Relaxed surfaces of In2Mg3Se6 (C2/m)

Miller indices refer to the conventional cell with roughly a = 6.7 Å, b = 11.7 Å, c = 6.7 Å, beta = 109.5°. A slab's termination, or an adsorbate's site, needn't be the most stable one. Unless it was free, the lattice is the bulk crystal's, which may come from another functional.

A (10-1) slab (8 In, 12 Mg and 24 Se atoms), relaxed in r2SCAN:
44
Lattice="7.8347 0 0 0 11.8358 0 0 0 22.9615" pbc="T T F"
Se 1.307 0 6.428
Se 5.891 3.836 7.144
Se 5.891 8 7.144
Se 2.112 3.803 7.269
Se 2.112 8.033 7.269
Se 5.487 0 7.367
In 7.798 2 7.409
Mg 3.991 5.918 7.426
In 7.798 9.836 7.409
Mg 4.03 2.093 7.575
Mg 4.03 9.742 7.575
Mg 5.924 3.936 9.856
Mg 5.924 7.9 9.856
Mg 5.793 0 10.045
In 1.969 3.921 9.97
Se 4.006 5.918 9.987
In 1.969 7.915 9.97
Se 7.774 2.02 10.053
Se 7.774 9.816 10.053
Se 3.993 2.082 10.232
Se 0.061 5.918 10.236
Se 3.993 9.754 10.232
Se 5.892 0 12.726
Se 1.961 3.836 12.729
Se 1.961 8 12.729
Se 6.014 3.898 12.909
Mg 0.161 5.918 12.917
Se 6.014 7.938 12.909
Se 1.948 0 12.974
In 3.985 1.997 12.992
In 3.985 9.839 12.992
Mg 0.03 1.982 13.105
Mg 0.03 9.854 13.105
Mg 1.923 3.824 15.387
Mg 1.923 8.011 15.387
Mg 1.962 0 15.535
In 5.99 3.918 15.552
Se 0.466 5.918 15.594
In 5.99 7.917 15.552
Se 3.842 2.115 15.692
Se 3.842 9.721 15.692
Se 0.063 2.082 15.818
Se 0.063 9.753 15.818
Se 4.647 5.918 16.533

A (131) slab (8 In, 12 Mg and 24 Se atoms), relaxed in r2SCAN with the first 22 atoms held:
44
Lattice="8.7727 0 0 3.4478 10.5605 0 0 0 22.8997" pbc="T T F"
Se 8.394 3.12 9.95
Se 10.171 8.309 10.029
Mg 7.492 0.456 10.059
Se 4.899 1.474 10.06
In 2.212 2.219 10.066
Mg 5.716 3.977 10.06
In 9.22 5.735 10.054
Se 6.533 6.479 10.06
Mg 3.94 7.497 10.061
Se 4.709 10.205 10.091
Se 3.038 4.833 10.17
Se 3.957 7.509 12.729
Se 7.421 0.308 12.839
Mg 4.829 1.326 12.841
Se 2.287 2.138 12.809
Mg 3.055 4.846 12.839
Se 9.236 5.864 12.84
In 6.548 6.608 12.845
Mg 10.052 8.366 12.84
In 4.784 10.124 12.834
Se 5.597 4.033 12.87
Se 7.375 9.222 12.95
Se 7.657 9.591 6.571
Se 6.03 3.762 6.964
Se 8.925 5.955 7.246
Se 7.57 0.377 7.321
In 4.949 1.398 7.347
Se 2.201 2.07 7.316
Se 4.075 7.67 7.302
Mg 8.525 3.143 7.38
Mg 6.273 6.318 7.428
In 9.987 8.442 7.393
Mg 5.08 10.046 7.474
Mg 1.915 2.297 15.426
In 5.782 3.9 15.506
Mg 9.495 6.024 15.472
Mg 7.243 9.2 15.52
In 7.372 0.384 15.553
Se 4.75 1.405 15.579
Se 2.921 4.673 15.597
Se 4.794 10.273 15.584
Se 6.843 6.388 15.653
Se 9.739 8.581 15.936
Se 8.111 2.752 16.329

A (11-1) slab (6 In, 9 Mg and 18 Se atoms), relaxed in r2SCAN:
33
Lattice="6.8317 0 0 2.2758 7.4969 0 0 0 29.1619" pbc="T T F"
Se 8.347 5.772 7.049
In 4.949 0.31 8.146
Mg 6.325 4.578 8.143
Se 4.418 2.827 8.29
Se 4.98 6.656 8.813
Mg 2.699 5.454 9.405
Se 7.39 3.974 10.477
Se 6.135 0.175 10.554
In 5.078 2.611 11.073
Mg 6.168 6.312 11.223
Se 3.848 4.907 11.769
Se 2.888 1.212 12.195
In 1.707 3.616 12.951
Mg 2.829 7.451 13.012
Se 6.271 2.272 13.69
Se 7.51 6.045 13.723
Mg 3.978 0.92 14.581
Se 2.723 3.292 15.439
Se 3.961 7.065 15.472
Mg 7.404 1.886 16.149
In 8.526 5.721 16.211
Se 5.069 0.628 16.967
Se 6.384 4.43 17.393
Mg 4.064 3.025 17.939
In 5.154 6.726 18.089
Se 1.821 1.665 18.608
Se 2.842 5.363 18.685
Mg 7.533 3.883 19.757
Se 5.252 2.682 20.349
Se 5.815 6.51 20.872
In 3.008 1.531 21.016
Mg 3.908 4.759 21.019
Se 1.885 3.565 22.113

A (010) slab (8 In, 12 Mg and 24 Se atoms), relaxed in r2SCAN:
44
Lattice="7.8347 0 0 -0.1032 11.1086 0 0 0 26.1758" pbc="T T F"
Se 5.75 5.79 7.147
Se 5.848 10.873 7.147
Mg 5.799 8.331 7.547
Mg 4.216 0.001 9.144
In 7.6 0.075 9.148
In 4.101 5.479 9.148
Mg 7.484 5.553 9.144
Se -0.023 2.794 9.237
Se 3.889 2.761 9.237
Se -0.07 8.331 9.239
Se 3.833 8.331 9.239
Se 1.863 5.567 10.654
Se 1.9 11.095 10.654
Mg 1.933 2.777 11.023
In 5.85 2.777 11.075
In 1.881 8.331 11.089
Mg 5.799 8.331 11.093
Se 5.83 5.59 11.202
Se 5.768 11.073 11.202
Mg 3.913 0.053 13.088
Se 3.851 2.631 13.088
Se 0.014 2.923 13.088
Mg -0.047 5.501 13.088
Se 0.003 8.117 13.088
Se 3.76 8.546 13.088
Se 5.83 5.59 14.974
Se 5.768 11.073 14.974
In 5.85 2.777 15.1
In 1.881 8.331 15.087
Mg 5.799 8.331 15.082
Mg 1.933 2.777 15.152
Se 1.863 5.567 15.522
Se 1.9 11.095 15.522
Se -0.023 2.794 16.939
Se 3.889 2.761 16.939
Se -0.07 8.331 16.937
Se 3.833 8.331 16.937
Mg 4.216 0.001 17.032
In 7.6 0.075 17.028
In 4.101 5.479 17.028
Mg 7.484 5.553 17.032
Mg 5.799 8.331 18.629
Se 5.75 5.79 19.029
Se 5.848 10.873 19.029
